Relaxed structures: amorphous SiO2/HfO2 with an oxide layer of 75% Cs and 25% Rb

Each slab has the added oxide between SiO2 below and HfO2 above. Learned potentials melted, quenched and relaxed it. DFT then relaxed only its middle, for up to 12 steps.

A slab (Cs6Hf24O100Rb2Si24), relaxed in r2SCAN:
156
Lattice="10.5 0 0 0 10.5 0 0 0 30" pbc="T T F"
O 7.792 6.409 5.167
O 9.318 0.576 5.28
O 6.5 4.325 5.32
O 5.131 6.697 5.275
O 0.735 9.336 5.304
O 4.4 3.028 5.357
O 9.634 3.344 5.45
O 1.735 3.892 5.542
O 7.236 1.981 5.605
O 2.828 7.731 5.564
Si 6.416 5.857 5.741
O 10.344 5.91 5.658
Si 8.843 1.992 5.94
Si 5.953 2.95 5.921
O 9.013 8.357 5.92
Si 9.833 9.723 6.016
Si 0.259 4.372 6.061
Si 9.035 6.769 6.122
Si 2.049 9.017 6.162
Si 3.193 3.701 6.27
O 2.794 10.474 6.269
Si 3.943 6.858 6.377
O 3.531 5.275 6.751
O 3.059 2.506 7.392
O 6.294 5.914 7.371
O 9.304 1.963 7.509
O 5.747 2.725 7.511
Si 2.815 0.906 7.622
O 4.352 7.884 7.614
O 1.593 8.544 7.644
O 9.842 10.011 7.617
O 0.318 4.396 7.688
O 8.743 6.346 7.695
Si 10.226 0.905 8.343
O 1.346 0.961 8.313
O 3.918 0.04 8.507
Si 7.461 5.685 8.473
O 7.516 4.09 8.79
Si 4.171 8.961 8.871
Si 6.335 2.986 9.011
O 1.281 6.372 9.147
Si 1.427 7.984 9.127
Si 0.526 4.897 9.232
O 6.849 1.664 9.8
O 2.882 8.425 9.763
O 5.489 8.795 9.761
O 9.768 1.018 9.851
O 7.479 6.427 9.889
O 0.218 8.7 9.867
O 5.179 3.621 9.965
O 1.48 3.817 9.957
O 9.686 5.097 10.132
Rb 3.799 5.96 10.217
O 8.056 9.032 10.427
Si 8.659 6.004 11.008
Si 6.537 8.845 11.019
Si 9.552 8.782 10.989
Si 6.9 1.318 11.418
Si 9.915 1.105 11.457
Si 1.637 3.424 11.597
Si 4.863 3.482 11.599
O 9.457 7.295 11.618
O 3.297 3.071 11.71
O 6.337 10.314 11.727
O 0.709 2.009 11.806
O 8.424 1.569 11.95
O 6.229 7.544 11.939
O 10.032 10.02 11.944
O 5.864 2.335 12.154
O 5.217 4.945 12.237
O 7.791 5.358 12.183
O 1.256 4.617 12.493
Si 6.399 6.047 12.813
Cs 2.31 9.192 13.465
O 6.35 6.285 14.328
Cs 2.702 4.924 15.059
O 1.663 7.469 15.678
O 1.844 10.443 15.811
Rb 9.102 7.164 16.261
Hf 1.766 8.902 16.935
Cs 4.269 1.34 17.088
Cs 5.174 6.663 17.197
Cs 10.082 1.316 17.489
O 3.414 4.364 17.738
O 10.436 8.979 17.751
O 3.5 9.131 17.901
Cs 0.309 4.653 18.38
O 8.304 5.355 19.415
O 8.384 2.596 19.527
O 2.033 2.716 19.517
O 5.32 2.634 19.579
Hf 3.692 3.913 19.588
O 5.399 5.202 19.614
O 1.777 7.921 19.627
O 5.438 10.378 19.591
O 8.596 7.933 19.673
O 5.359 7.896 19.764
Hf 10.407 9.025 19.787
Hf 3.695 9.11 19.894
O 1.031 0.118 20.035
O 8.836 10.402 19.951
Hf 7.006 4.013 20.061
Hf 7.048 9.266 20.262
O 3.235 5.476 20.868
O 0.076 5.588 20.982
O 3.459 0.219 21.105
Hf 1.821 1.593 21.126
Hf 8.718 6.452 21.09
Hf 5.216 1.326 21.17
Hf 8.645 1.522 21.164
Hf 5.233 6.487 21.207
Hf 1.678 6.697 21.263
O 6.953 0.211 21.609
O 7 5.374 21.602
O 10.475 8.077 21.648
O 10.463 2.336 21.657
O 3.601 2.712 21.662
O 6.968 2.713 21.694
O 3.55 7.918 21.659
O 6.969 7.897 21.715
O 1.743 1.501 23.34
O 5.24 1.502 23.34
O 8.741 1.503 23.341
O 1.743 6.753 23.331
O 5.243 6.754 23.331
O 8.744 6.754 23.333
O 1.743 4.028 23.529
O 5.24 4.028 23.527
O 8.741 4.03 23.529
O 1.742 9.28 23.529
O 5.248 9.281 23.528
O 8.746 9.282 23.526
Hf 3.491 2.911 23.822
Hf 6.99 2.914 23.819
Hf 10.491 2.913 23.82
Hf 3.495 8.165 23.812
Hf 6.996 8.165 23.812
Hf 10.493 8.165 23.815
Hf 1.743 0.248 24.923
Hf 5.245 0.248 24.922
Hf 8.745 0.249 24.923
Hf 1.744 5.501 24.917
Hf 5.242 5.501 24.915
Hf 8.743 5.501 24.917
O 3.49 1.541 25.297
O 6.988 1.546 25.295
O 10.495 1.544 25.295
O 3.493 4.351 25.346
O 6.99 4.356 25.341
O 10.492 4.353 25.344
O 3.491 6.794 25.284
O 6.993 6.796 25.287
O 10.495 6.794 25.289
O 3.495 9.599 25.342
O 6.998 9.602 25.344
O 10.491 9.6 25.347

A slab (Cs6Hf24O100Rb2Si24), relaxed in r2SCAN:
156
Lattice="10.5 0 0 0 10.5 0 0 0 30" pbc="T T F"
O 3.676 7.601 5.08
O 3.082 10.198 5.213
O 5.307 5.463 5.295
O 2.122 2.226 5.376
O 2.661 4.949 5.37
O 0.123 4.007 5.571
O 5.762 9.239 5.586
Si 3.829 6.07 5.677
O 0.396 0.261 5.804
O 7.866 4.524 5.829
O 7.292 7.121 5.82
Si 4.127 9.036 5.759
O 8.884 2.026 5.929
Si 1.704 3.715 5.933
O 8.358 9.813 5.883
Si 1.979 0.696 5.952
Si 6.698 5.622 6.176
Si 9.169 3.607 6.254
Si 7.172 8.71 6.252
Si 9.377 0.523 6.382
O 3.804 6.419 7.26
O 4.008 9.13 7.375
O 2.336 0.606 7.547
O 1.901 3.538 7.536
O 6.119 5.39 7.728
O 9.402 3.874 7.839
O 7.287 8.563 7.886
O 9.405 0.626 8.009
O 8.967 6.445 8.123
Si 3.455 10.267 8.371
Si 4.685 5.792 8.451
Si 9.754 5.168 8.744
O 0.86 5.498 8.796
Si 8.414 7.812 8.797
O 4.608 0.813 8.894
Si 2.039 4.36 8.925
O 9.702 8.777 9.026
O 3.63 4.705 9.059
Si 9.622 10.354 9.393
O 2.847 9.446 9.621
O 5.042 6.752 9.696
O 0.463 0.324 10.165
O 9.263 4.956 10.25
O 7.767 7.561 10.231
O 1.651 3.635 10.316
O 8.402 0.098 10.454
Si 4.763 1.146 10.475
O 6.139 1.925 10.74
O 3.507 2.027 10.889
Si 3.271 9.303 11.173
Si 4.796 6.728 11.3
O 4.599 10.248 11.351
Si 2.314 2.858 11.569
O 3.545 7.758 11.586
Si 0.806 0.341 11.755
O 4.563 5.236 11.811
Si 7.589 7.516 11.823
Si 9.046 4.79 11.863
O 7.808 3.686 11.951
Si 6.76 2.499 12.14
O 6.023 7.345 12.121
O 1.99 9.765 12.059
Si 8.403 10.444 12.078
O 1.263 1.807 12.204
O 8.451 6.28 12.385
O 7.938 8.953 12.507
O 9.959 10.492 12.582
O 10.281 4.412 12.736
O 7.537 1.155 12.753
O 2.904 3.664 12.825
O 5.512 3.036 13.033
Si 4.41 4.293 13.167
Cs 1.429 6.509 13.454
O 4.404 5.001 14.536
Cs 10.263 2.348 14.891
Cs 3.865 1.508 15.506
Cs 4.567 8.12 15.728
O 1.502 0.217 15.872
Rb 9.139 7.537 16.36
Cs 2.167 5.041 17.006
O 6.766 7.975 17.29
Cs 6.275 4.853 17.406
O 10.276 1.957 17.683
Hf 1.105 0.396 17.755
Rb 7.721 0.793 17.804
O 3.768 6.886 17.933
O 2.78 1.704 17.985
O 10.315 9.253 17.961
O 8.611 4.188 19.199
O 8.576 6.847 19.222
Hf 6.769 7.965 19.217
O 2.011 9.566 19.245
O 4.554 3.803 19.337
O 1.419 4.083 19.445
O 1.241 6.935 19.387
O 4.931 8.976 19.425
Hf 10.108 2.901 19.537
Hf 3.14 7.787 19.506
O 8.213 9.345 19.523
Hf 2.959 2.641 19.746
Hf 10.071 8.113 19.671
O 1.112 1.524 20.075
O 9.006 1.485 20.239
O 6.288 6.215 20.179
O 6.398 0.924 20.523
Hf 8.353 5.277 20.829
O 3.46 1.064 20.919
O 3.292 6.289 20.869
Hf 4.917 4.9 20.981
Hf 1.317 5.417 21.01
Hf 4.97 10.204 21.045
Hf 8.095 0.052 21.1
Hf 1.676 10.415 21.058
O 10.07 6.495 21.223
O 10.289 9.383 21.306
O 10.149 3.951 21.416
O 3.094 3.824 21.536
O 6.719 4.067 21.53
O 3.163 9.018 21.51
O 6.625 9.001 21.558
O 1.419 5.052 23.147
O 4.921 5.055 23.149
O 1.417 10.301 23.143
O 4.917 10.304 23.137
O 8.408 10.303 23.14
O 8.41 5.053 23.151
O 1.422 2.524 23.336
O 4.918 2.526 23.341
O 8.417 2.527 23.339
O 1.42 7.773 23.339
O 4.923 7.773 23.342
O 8.419 7.773 23.339
Hf 3.17 3.64 23.63
Hf 6.668 3.643 23.633
Hf 10.17 3.64 23.628
Hf 3.172 8.887 23.623
Hf 6.67 8.889 23.623
Hf 10.169 8.888 23.624
Hf 4.918 1.049 24.726
Hf 1.419 1.051 24.726
Hf 8.416 1.052 24.725
Hf 1.421 6.303 24.731
Hf 4.922 6.302 24.736
Hf 8.419 6.304 24.735
O 10.17 2.196 25.148
O 3.17 5.006 25.105
O 6.667 5.006 25.113
O 10.171 5.006 25.103
O 3.171 10.253 25.096
O 6.664 10.256 25.097
O 10.162 10.256 25.096
O 3.167 2.196 25.155
O 6.668 2.198 25.155
O 3.171 7.448 25.153
O 10.17 7.449 25.153
O 6.672 7.451 25.157

A slab (Cs6Hf24O100Rb2Si24), relaxed in r2SCAN:
156
Lattice="10.5 0 0 0 10.5 0 0 0 30" pbc="T T F"
O 2.317 4.683 5.062
O 10.159 4.002 5.225
O 4.77 3.497 5.256
O 4.715 6.122 5.333
O 7.372 3.883 5.615
Si 3.841 4.795 5.655
O 1.594 2.268 5.836
Si 1.159 3.825 5.851
O 6.919 7.622 5.867
O 6.469 1.469 6.088
Si 6.066 3.047 6.139
O 2.811 0.039 6.209
Si 8.874 3.632 6.176
O 8.157 9.908 6.209
Si 5.41 7.195 6.343
O 4.389 8.449 6.411
O 8.982 2.022 6.47
O 9.612 7.793 6.623
Si 7.846 0.887 6.766
Si 8.081 8.376 6.75
Si 2.26 1.358 6.985
Si 3.17 9.232 7.102
O 3.602 4.779 7.254
O 1.856 8.238 7.269
O 1.033 4.197 7.438
O 8.996 4.578 7.499
O 5.712 3.369 7.711
Si 0.318 7.854 7.744
O 3.384 2.216 7.797
O 5.585 6.609 7.858
O 1.217 0.791 8.088
Si 4.162 3.597 8.196
O 7.567 8.204 8.31
O 7.768 0.681 8.351
Si 10.361 4.846 8.352
O 0.245 6.421 8.518
O 3.718 9.927 8.478
O 10.392 9.069 8.72
Si 6.269 7.454 9.07
Si 0.974 10.184 9.301
O 3.986 3.947 9.724
O 10.285 4.277 9.844
O 5.015 8.252 9.791
Si 7.61 1.246 9.87
O 8.077 2.812 9.853
O 2.099 9.131 10.026
Si 3.762 9.31 9.961
O 6.882 6.476 10.205
O 6.078 1.173 10.374
O 0.455 0.632 10.458
Si 9.128 3.617 10.775
O 8.492 0.484 11.001
O 4.048 10.304 11.183
Si 4.308 3.892 11.302
Rb 0.078 7.302 11.414
O 5.844 4.357 11.49
Si 6.936 5.533 11.528
Si 5.077 0.968 11.636
O 8.412 4.846 11.563
Si 9.927 0.932 11.698
O 4.217 2.345 11.822
O 9.836 2.607 11.803
O 3.205 4.759 12.054
O 6.523 8.84 12.177
O 4.237 7.15 12.434
O 6.734 6.378 12.897
O 10.492 0.398 13.036
Si 5.669 7.649 12.953
O 5.728 0.628 13.072
Si 3.199 6.021 13.217
O 1.734 6.606 13.312
Rb 1.756 2.63 13.408
Si 6.562 9.781 13.584
O 5.594 8.562 14.326
O 3.917 5.453 14.508
O 7.81 10.07 14.456
Cs 0.04 8.876 14.899
Cs 6.314 4.273 15.695
Cs 3.413 7.779 16.555
Cs 7.999 1.137 16.921
Cs 2.941 3.885 16.888
Cs 7.643 7.722 16.899
O 5.231 2.295 17.509
O 5.307 5.992 17.57
O 10.035 9.578 17.633
O 1.333 7.44 19.349
O 3.962 0.375 19.352
O 6.566 0.492 19.432
O 1.03 0.709 19.439
Hf 5.234 2.332 19.399
O 1.412 4.134 19.449
O 4.094 4.122 19.37
O 6.617 4.053 19.398
O 9.409 4.132 19.367
O 9.305 7.359 19.364
O 4.045 7.762 19.386
Hf 0.048 9.121 19.397
Hf 5.299 5.848 19.483
O 6.576 7.729 19.485
Hf 0.22 2.496 19.853
Hf 0.017 5.801 19.922
Hf 5.198 9.342 19.94
O 8.992 9.524 20.659
O 9.034 2.108 20.794
Hf 2.634 0.531 20.909
Hf 7.87 4.067 20.905
Hf 2.685 7.6 20.944
Hf 7.929 7.555 20.935
Hf 7.737 0.579 21.046
O 3.734 2.278 21.019
Hf 2.833 4.133 20.971
O 3.841 5.899 21.112
O 6.614 5.842 21.33
O 9.1 5.792 21.319
O 1.302 9.306 21.305
O 6.569 2.352 21.428
O 3.83 9.351 21.395
O 1.265 2.417 21.474
O 1.326 5.851 21.459
O 6.561 9.325 21.506
O 2.467 0.59 23.094
O 7.719 0.583 23.102
O 2.465 4.091 23.098
O 7.716 4.089 23.101
O 2.461 7.599 23.096
O 7.713 7.588 23.1
O 5.193 0.59 23.295
O 10.442 0.591 23.289
O 5.193 4.09 23.295
O 10.44 4.092 23.29
O 5.188 7.59 23.292
O 10.437 7.592 23.29
Hf 1.058 2.341 23.579
Hf 6.308 2.339 23.588
Hf 1.054 5.843 23.581
Hf 6.305 5.842 23.586
Hf 1.057 9.341 23.578
Hf 6.306 9.34 23.585
Hf 3.72 0.588 24.68
Hf 8.975 0.587 24.681
Hf 3.721 4.089 24.682
Hf 8.973 4.089 24.683
Hf 3.718 7.591 24.68
Hf 8.97 7.59 24.682
O 2.429 2.342 25.051
O 4.869 2.339 25.108
O 7.682 2.341 25.057
O 10.122 2.338 25.103
O 2.425 5.845 25.051
O 4.866 5.84 25.108
O 7.679 5.842 25.056
O 10.119 5.84 25.105
O 2.428 9.346 25.052
O 4.869 9.338 25.108
O 7.679 9.339 25.058
O 10.121 9.34 25.105

A slab (Cs6Hf24O100Rb2Si24), relaxed in r2SCAN:
156
Lattice="10.5 0 0 0 10.5 0 0 0 30" pbc="T T F"
O 1.498 8.148 5.04
O 9.318 9.075 5.141
O 4.139 8.991 5.169
O 6.758 9.815 5.409
O 3.448 6.298 5.46
Si 2.994 7.885 5.643
Si 0.307 8.926 5.831
O 0.81 10.486 5.934
Si 5.265 9.789 6.095
Si 8.231 9.89 6.068
O 5.073 0.924 6.27
O 8.931 0.849 6.459
O 4.364 3.748 6.5
O 0.397 2.699 6.712
Si 3.603 5.219 6.72
Si 0.012 1.104 6.822
Si 4.455 2.186 7.107
O 2.082 4.79 7.151
O 10.45 8.149 7.249
O 2.952 1.601 7.305
O 2.825 8.132 7.25
O 5.263 8.869 7.473
O 8.076 9.159 7.501
Si 1.056 3.74 7.821
O 4.382 6.175 7.828
O 8.307 6.559 7.92
Si 4.171 7.804 8.109
Si 9.045 8.014 8.079
O 0.596 0.721 8.32
O 5.297 2.321 8.506
Si 2.056 1.378 8.638
O 6.665 4.502 8.621
O 10.365 4.466 8.627
O 7.948 2.072 8.698
O 1.778 2.922 9.06
Si 6.73 2.934 9.101
Si 7.571 5.72 9.105
O 9.133 8.352 9.638
O 2.911 0.563 9.716
O 3.95 8.128 9.683
O 6.567 6.729 9.926
Cs 6.662 10.383 9.904
Si 10.036 4.397 10.229
O 8.69 5.319 10.245
O 6.614 2.938 10.76
O 9.719 2.996 11.022
O 0.756 5.011 11.158
Si 9.105 8.346 11.227
Si 2.928 0.615 11.326
O 4.689 4.412 11.332
Si 3.865 8.309 11.287
Si 6.521 6.813 11.544
O 10.358 7.471 11.668
O 3.932 9.889 11.725
O 9.354 9.879 11.704
O 1.394 0.406 11.775
O 3.461 1.984 11.915
O 2.478 7.805 11.937
O 7.719 7.881 11.909
O 5.131 7.568 11.973
Si 6.343 3.828 12.102
O 6.771 5.436 12.332
Si 3.905 3.489 12.36
Si 9.377 2.854 12.62
Si 0.071 10.492 12.579
Si 1.086 4.828 12.75
Si 1.052 7.718 12.7
O 7.827 3.171 12.935
O 2.554 4.168 12.997
O 9.884 1.345 13.185
O 5.269 3.248 13.304
O 10.398 3.911 13.381
O 1.119 6.308 13.52
O 0.652 9.157 13.46
Cs 6.838 0.361 14.398
Cs 4.184 6.259 14.893
Rb 6.905 3.945 15.787
Cs 3.096 9.799 16.507
O 6.268 6.432 16.598
O 5.074 1.235 16.734
O 7.864 1.695 16.898
O 3.781 4.196 16.937
O 7.122 9.266 16.874
Rb 10.418 1.127 17.689
Hf 6.791 0.455 17.89
O 2.961 7.22 17.891
Cs 0.033 7.693 17.858
Hf 4.274 2.509 18.004
Hf 6.523 7.664 18.015
Hf 3.455 5.413 18.474
O 2.487 2.03 18.577
O 5.175 9.174 18.709
O 8.129 7.257 19.144
O 8.361 0.109 19.177
O 5.599 1.562 19.326
O 5.149 6.571 19.281
O 2.054 9.349 19.291
O 4.707 4.03 19.384
O 1.783 4.596 19.375
Hf 3.721 8.224 19.673
Cs 8.509 3.663 19.771
O 0.468 1.232 20.532
Hf 1.933 2.671 20.475
O 3.229 6.372 20.695
O 10.32 6.548 20.832
Hf 5.129 5.208 21.043
Hf 8.689 0.005 21.085
O 3.2 1.227 21.147
Hf 8.407 7.184 21.103
Hf 1.707 10.17 21.069
Hf 1.411 5.542 21.2
Hf 5.359 1.746 21.318
O 6.891 6.064 21.334
O 6.271 3.548 21.484
O 0.426 3.788 21.494
O 7.472 8.929 21.47
O 3.36 8.99 21.544
O 7.152 1.126 21.561
O 3.354 3.86 21.622
O 10.368 9.25 21.557
O 1.691 5.138 23.217
O 5.191 5.134 23.221
O 8.673 5.137 23.222
O 1.69 10.389 23.223
O 5.175 10.381 23.217
O 8.695 10.383 23.222
O 1.685 2.615 23.42
O 5.184 2.605 23.404
O 8.68 2.611 23.41
O 1.69 7.861 23.41
O 5.188 7.857 23.412
O 8.691 7.861 23.42
Hf 3.438 3.728 23.701
Hf 6.93 3.73 23.705
Hf 10.432 3.726 23.703
Hf 3.439 8.979 23.703
Hf 6.938 8.972 23.701
Hf 10.441 8.98 23.709
Hf 1.686 1.142 24.806
Hf 5.182 1.141 24.798
Hf 8.682 1.144 24.8
Hf 1.69 6.394 24.8
Hf 5.187 6.391 24.805
Hf 8.686 6.39 24.806
O 3.439 2.293 25.229
O 6.929 2.291 25.229
O 10.428 2.291 25.228
O 3.439 5.101 25.172
O 6.932 5.098 25.183
O 10.435 5.101 25.169
O 3.437 7.543 25.23
O 6.936 7.54 25.232
O 10.442 7.541 25.232
O 3.434 10.35 25.178
O 6.932 10.35 25.165
O 10.44 10.352 25.18

A slab (Cs6Hf24O100Rb2Si24), relaxed in r2SCAN:
156
Lattice="10.5 0 0 0 10.5 0 0 0 30" pbc="T T F"
O 9.98 6.447 5.056
O 8.835 9.25 5.077
O 1.002 4.284 5.402
O 8.344 1.584 5.484
Si 9.176 7.733 5.695
O 3.7 4.014 5.82
O 8.813 4.104 5.798
O 4.013 0.08 5.858
O 2.123 1.965 5.923
Si 10.143 5.045 5.897
O 7.734 7.048 5.887
O 5.351 8.254 5.851
Si 8.335 0.041 6.006
O 6.27 3.27 6.068
Si 2.203 3.553 6.228
Si 7.845 2.907 6.319
O 1.362 9.98 6.282
O 6.756 10.362 6.345
O 5.545 5.747 6.438
Si 2.582 0.539 6.51
Si 5.262 9.753 6.474
Si 5.084 4.227 6.636
Si 6.294 7.138 6.568
O 10.095 8.07 6.992
O 9.394 0.018 7.261
Si 0.196 9.522 7.347
O 10.331 5.324 7.499
O 1.98 3.914 7.816
O 7.871 2.614 7.934
O 2.798 0.661 8.11
O 6.611 7.559 8.115
O 4.989 9.603 8.061
O 4.756 4.007 8.206
Si 0.583 4.335 8.546
O 10.26 2.956 8.719
O 0.914 9.46 8.796
Si 6.19 8.935 8.923
Si 8.739 2.882 9.234
O 7.222 10.159 9.203
Si 2.214 10.256 9.372
Si 4.796 3.311 9.692
O 5.852 2.021 9.795
O 3.318 2.749 10.027
O 8.061 4.151 9.988
O 0.65 5.021 10.01
O 3.152 9.132 10.131
Si 7.054 0.951 10.198
O 8.544 1.607 10.18
O 5.736 8.575 10.396
O 1.635 0.802 10.455
O 5.037 4.487 10.764
Si 2.358 2.098 11.138
Si 4.31 8.512 11.137
Si 7.859 4.328 11.612
Si 0.554 4.617 11.636
O 4.314 6.949 11.558
O 6.93 0.485 11.737
O 1.207 3.091 11.669
Cs 9.368 7.633 11.779
O 6.945 5.67 11.904
Si 5.214 5.569 11.994
O 9.421 4.448 12.085
O 3.229 1.446 12.303
O 7.102 3.074 12.324
O 4.347 9.49 12.431
O 1.148 5.679 12.597
Si 6.934 1.561 13.008
Si 4.083 0.43 13.197
Cs 0.053 0.358 13.546
O 4.797 5.267 13.466
O 5.413 1.258 13.558
O 7.975 1.395 14.155
Rb 2.532 7.316 14.328
O 3.279 10.432 14.482
O 9.812 8.351 14.799
O 2.018 2.231 14.9
Cs 6.237 7.992 14.953
Cs 10.144 3.829 15.236
Cs 6.308 4.061 15.509
Si 2.718 1.031 15.646
Rb 2.935 4.353 16.04
O 4.112 1.337 16.45
O 1.635 0.244 16.562
O 4.588 6.382 16.616
Hf 9.877 7.784 16.596
O 0.841 6.407 16.776
O 8.181 6.693 16.751
Cs 7.701 0.571 17.035
O 10.129 9.438 17.872
O 5.915 2.738 18.173
O 9.978 2.058 18.257
O 2.43 2.483 18.334
Hf 0.979 0.71 18.399
Hf 4.331 1.477 18.422
O 2.674 7.81 18.434
O 6.264 7.896 18.398
Hf 4.487 6.722 18.454
Hf 7.732 6.396 18.703
Hf 1.208 6.353 18.764
O 9.713 7.055 18.796
O 2.907 0.107 19.039
O 3.032 5.285 19.028
O 8.229 4.472 19.106
O 5.486 0.062 19.154
O 5.893 5.448 19.302
O 0.62 4.618 19.59
O 8.11 9.988 19.838
Hf 9.646 3.173 19.852
Hf 6.354 3.566 19.869
Hf 9.668 8.832 19.913
Hf 2.435 3.578 19.967
Hf 6.354 9.085 20.035
Hf 2.6 8.97 20.068
O 0.761 10.056 20.105
O 4.376 2.685 20.333
O 4.431 7.961 20.441
O 0.931 2.253 20.512
O 7.886 2.365 20.514
O 1.056 7.542 20.48
O 7.882 7.486 20.485
O 2.666 3.561 22.121
O 6.171 3.565 22.123
O 9.668 3.562 22.118
O 2.681 8.814 22.128
O 6.177 8.816 22.133
O 9.672 8.811 22.13
O 2.672 1.038 22.318
O 6.173 1.042 22.325
O 9.673 1.037 22.312
O 2.672 6.291 22.316
O 6.172 6.292 22.323
O 9.673 6.29 22.316
Hf 0.921 2.156 22.602
Hf 4.421 2.156 22.609
Hf 7.924 2.157 22.606
Hf 0.923 7.407 22.611
Hf 4.424 7.408 22.615
Hf 7.924 7.41 22.616
Hf 2.669 4.821 23.702
Hf 6.171 4.822 23.707
Hf 9.67 4.82 23.701
Hf 2.674 10.072 23.71
Hf 6.174 10.074 23.714
Hf 9.675 10.075 23.708
O 0.921 0.724 24.134
O 4.421 0.724 24.139
O 7.928 0.725 24.136
O 0.919 3.531 24.071
O 4.42 3.531 24.076
O 7.921 3.532 24.075
O 0.921 5.97 24.132
O 4.418 5.97 24.138
O 7.923 5.971 24.136
O 0.926 8.782 24.08
O 4.424 8.784 24.085
O 7.924 8.783 24.088

A slab (Cs6Hf24O100Rb2Si24), relaxed in r2SCAN:
156
Lattice="10.5 0 0 0 10.5 0 0 0 30" pbc="T T F"
O 6.786 10.088 5.244
O 9.535 0.22 5.449
O 4.285 0.281 5.437
O 1.712 0.873 5.372
O 4.627 8.132 5.503
O 7.779 2.079 5.803
O 3.583 2.873 5.796
O 4.343 5.45 5.751
O 2.183 6.984 5.819
Si 5.308 9.598 5.855
Si 8.001 0.454 5.982
Si 3.167 1.306 6.005
O 9.868 6.897 6.128
Si 0.483 0.132 6.184
Si 3.774 6.914 6.215
O 8.024 4.979 6.395
O 0.832 9.074 6.457
Si 4.42 4.039 6.579
Si 0.841 7.464 6.607
Si 7.532 3.424 6.727
O 5.934 3.531 6.785
Si 8.569 6.41 7.018
O 7.524 7.674 7.26
O 5.565 9.463 7.452
O 7.997 10.326 7.511
O 0.487 0.898 7.631
O 3.092 1.121 7.61
O 3.866 6.94 7.86
Si 7.041 9.083 8.013
O 8.294 2.97 8.079
O 3.903 4.361 8.093
O 1.005 6.893 8.131
O 9.058 6.115 8.528
Si 1.804 0.98 8.576
Si 3.947 5.738 8.966
O 0.066 4.335 9.054
Si 0.106 5.989 9.157
Si 9.16 3.548 9.336
O 1.783 2.339 9.456
O 1.889 10.156 9.453
O 6.896 8.861 9.615
O 2.579 5.085 9.809
O 4.976 6.032 10.132
O 4.301 9.301 10.112
O 9.317 2.308 10.409
Si 2.283 3.576 10.436
O 8.179 4.381 10.398
O 0.44 6.55 10.633
Si 2.844 9.71 10.683
Si 5.738 9.005 10.794
O 3.661 2.945 11.105
O 6.81 2.198 11.199
Cs 9.634 9.987 11.187
Si 8.171 3.064 11.399
O 1.919 8.616 11.373
O 3.059 0.414 11.72
O 1.236 3.701 11.667
O 6.312 10.186 11.725
Si 4.696 6.307 11.776
O 5.536 7.776 11.809
Si 1.501 7.085 11.873
O 3.057 6.497 11.991
Si 3.592 1.844 12.293
Si 6.451 1.162 12.385
Rb 8.176 6.124 12.73
O 5.359 5.392 12.836
O 8.487 3.353 12.918
O 5.017 1.561 13.024
O 0.631 7.214 13.166
O 10.482 2.002 13.334
Si 1.147 3.172 13.254
O 7.656 1.076 13.435
O 2.55 2.242 13.436
Si 8.97 2.004 14.125
O 1.192 4.276 14.345
Cs 1.274 9.723 14.585
O 9.372 0.66 15.117
Cs 3.615 6.005 15.257
O 8.764 2.975 15.428
Cs 6.808 9.414 15.567
Cs 9.809 5.689 15.983
Rb 3.099 2.174 16.204
Hf 9.773 1.74 16.832
O 6.295 6.975 16.815
O 0.851 0.53 17.088
Cs 6.462 3.897 17.197
O 0.51 3.22 17.263
O 8.393 1.596 18.327
O 5.281 1.525 18.375
O 2.823 5.461 18.621
O 8.038 5.73 18.617
Hf 6.787 7.357 18.623
O 5.489 9.139 18.607
O 8.009 9.071 18.586
O 0.281 5.602 18.721
O 0.261 8.782 18.697
O 2.762 8.843 18.659
O 2.494 1.974 18.801
Hf 1.503 0.008 18.917
Hf 1.462 3.853 18.923
Hf 6.598 0.215 19.082
Hf 1.416 7.202 19.244
O 5.112 3.734 19.931
O 5.21 6.98 19.903
O 10.444 0.413 20.091
Hf 4.116 1.96 20.094
O 10.445 3.526 20.135
Hf 9.205 5.481 20.159
Hf 4.148 8.935 20.165
Hf 9.314 8.949 20.178
Hf 9.105 2.05 20.276
Hf 4.08 5.342 20.26
O 2.764 0.105 20.605
O 5.275 0.234 20.587
O 10.484 7.219 20.625
O 7.976 7.316 20.644
O 7.951 0.25 20.677
O 8.006 3.717 20.686
O 2.654 3.763 20.693
O 2.777 7.231 20.723
O 3.888 1.974 22.332
O 9.139 1.97 22.328
O 3.888 5.473 22.33
O 9.137 5.469 22.329
O 3.888 8.972 22.331
O 9.137 8.969 22.329
O 1.36 1.97 22.527
O 6.61 1.97 22.526
O 1.36 5.472 22.526
O 6.609 5.47 22.524
O 1.36 8.972 22.526
O 6.609 8.97 22.524
Hf 2.472 0.222 22.815
Hf 7.722 0.22 22.811
Hf 2.473 3.723 22.815
Hf 7.723 3.72 22.811
Hf 2.474 7.222 22.814
Hf 7.722 7.221 22.811
Hf 5.137 1.97 23.916
Hf 10.385 1.97 23.915
Hf 5.136 5.47 23.915
Hf 10.385 5.469 23.914
Hf 5.136 8.969 23.916
Hf 10.386 8.969 23.915
O 1.031 0.22 24.338
O 3.839 0.223 24.289
O 6.281 0.22 24.337
O 9.088 0.223 24.286
O 1.029 3.72 24.337
O 3.839 3.727 24.29
O 6.281 3.719 24.337
O 9.089 3.722 24.287
O 1.031 7.221 24.338
O 3.839 7.223 24.29
O 6.282 7.219 24.334
O 9.088 7.221 24.286
